Relaxed crystal structures

Zn2(BO3)(OH) (P21), relaxed in r2SCAN:
{"group": "P2_1", "cell": {"a": 6.881, "b": 4.918, "c": 5.665, "beta": 99.13}, "sites": [["Zn", "2a", 0.1452, 0.02, 0.0565], ["Zn", "2a", 0.372, 1.0025, 0.5736], ["B", "2a", 0.7922, 0.0167, 0.6731], ["O", "2a", 0.808, 0.2946, 0.6536], ["O", "2a", 0.9224, 0.8793, 0.8403], ["O", "2a", 0.6415, 0.8815, 0.5334], ["O", "2a", 0.388, 0.0062, 0.9197], ["H", "2a", 0.4658, 0.1662, 0.9764]]}

Zn(OH)F (P21), relaxed in r2SCAN:
{"group": "P2_1", "cell": {"a": 5.298, "b": 6.325, "c": 5.067, "beta": 109.8}, "sites": [["Zn", "2a", 0.4979, 0.6235, 0.5019], ["Zn", "2a", 0.1268, 0.8682, 0.8258], ["O", "2a", 0.2884, 0.1195, 0.7437], ["O", "2a", 0.2893, 0.6158, 0.7507], ["F", "2a", 0.7476, 0.3679, 0.7504], ["F", "2a", 0.7434, 0.8742, 0.7422], ["H", "2a", 0.2152, 0.256, 0.7658], ["H", "2a", 0.427, 0.5932, -0.0657]]}

Zn(OH)Cl (P21), relaxed in r2SCAN:
{"group": "P2_1", "cell": {"a": 5.178, "b": 10.158, "c": 4.792, "beta": 94.09}, "sites": [["Zn", "2a", 0.7384, 0.6235, 0.8062], ["Zn", "2a", 0.2729, 0.8655, 0.7756], ["O", "2a", 0.0782, -0.0067, 0.9663], ["O", "2a", 0.5148, 0.7488, 0.9688], ["Cl", "2a", 0.4781, 0.4842, 0.5267], ["Cl", "2a", 0.9953, 0.7326, 0.5048], ["H", "2a", -0.0637, 0.0276, 0.8464], ["H", "2a", 0.5937, 0.788, 0.1375]]}

Zn2(NH2)Cl3 (C2), relaxed in r2SCAN:
{"group": "C2", "cell": {"a": 11.422, "b": 5.292, "c": 5.322, "beta": 118.58}, "sites": [["Zn", "4c", 0.8852, 0, 0.1068], ["N", "2a", 0, 0.1942, 0], ["Cl", "2b", 0, 0.7418, 0.5], ["Cl", "4c", 0.7487, 0.2163, 0.2423], ["H", "4c", 0.942, 0.3115, 0.8352]]}

Zn2(NH2)F3 (C2), relaxed in r2SCAN:
{"group": "C2", "cell": {"a": 11.361, "b": 4.255, "c": 4.557, "beta": 123.63}, "sites": [["Zn", "4c", 0.8767, 0, 0.0768], ["N", "2a", 0, 0.2409, 0], ["F", "2b", 0, 0.7433, 0.5], ["F", "4c", 0.7603, 0.1884, 0.2244], ["H", "4c", 0.9412, 0.3829, 0.787]]}

Zn3H2Cl4 (Fdd2), relaxed in r2SCAN:
{"group": "Fdd2", "cell": {"a": 24.23, "b": 7.796, "c": 9.072}, "sites": [["Zn", "8a", 0, 0, 0], ["Zn", "16b", 0.076, 0.795, 0.1899], ["H", "16b", 0.0579, 0.9684, 0.0966], ["Cl", "16b", 1.0051, 0.2344, 0.8471], ["Cl", "16b", 0.1591, 0.8004, 0.3067]]}

Zn3H2Cl4 (C2), relaxed in r2SCAN:
{"group": "C2", "cell": {"a": 5.785, "b": 14.212, "c": 4.699, "beta": 91.37}, "sites": [["Zn", "2a", 0, 0, 0], ["Zn", "2b", 0, 0.1956, 0.5], ["Zn", "2a", 0, 0.3123, 0], ["Cl", "4c", 0.2423, 0.0945, 0.2645], ["H", "4c", 0.1419, 0.2552, 0.7506], ["Cl", "4c", 0.2634, 0.4038, 0.2493]]}

Zn3H2Cl4 (Fdd2), relaxed in r2SCAN:
{"group": "Fdd2", "cell": {"a": 12.607, "b": 20.679, "c": 6.816}, "sites": [["Zn", "8a", 0, 0, 0], ["Zn", "16b", 0.171, 0.1426, 0.0196], ["Cl", "16b", 0.091, 0.0661, 0.2112], ["H", "16b", 0.0929, 0.9644, 0.8672], ["Cl", "16b", 0.0929, 0.1391, 0.7176]]}

Zn3H2Cl4 (C222), relaxed in r2SCAN:
{"group": "C222", "cell": {"a": 4.508, "b": 14.7, "c": 5.96}, "sites": [["Zn", "2a", 0, 0, 0], ["Zn", "4g", 0, 0.3084, 0], ["H", "4k", 0.25, 0.25, 0.8562], ["Cl", "8l", 0.2544, 0.094, 0.2389]]}

Zn3H2Cl4 (P42/m), relaxed in r2SCAN:
{"group": "P4_2/m", "cell": {"a": 5.299, "c": 15.098}, "sites": [["Zn", "2e", 0, 0, 0.25], ["Zn", "4i", 0, 0.5, 0.0774], ["H", "4j", 0.1799, 0.6591, 0], ["Cl", "8k", 0.2462, 0.2482, 0.1625]]}
